Relaxed crystal structures

La3Pu2Sb3 (P63/mcm), relaxed in PBE:
{"group": "P6_3/mcm", "cell": {"a": 9.519, "c": 6.437}, "sites": [["Pu", "4d", "1/3", "2/3", 0], ["La", "6g", 0.2648, 0, 0.25], ["Sb", "6g", 0.6167, 0, 0.25]]}

LiPuSb (P63/mmc), relaxed in PBE:
{"group": "P6_3/mmc", "cell": {"a": 4.801, "c": 7.062}, "sites": [["Li", "2c", "1/3", "2/3", 0.25], ["Pu", "2a", 0, 0, 0], ["Sb", "2d", "1/3", "2/3", 0.75]]}
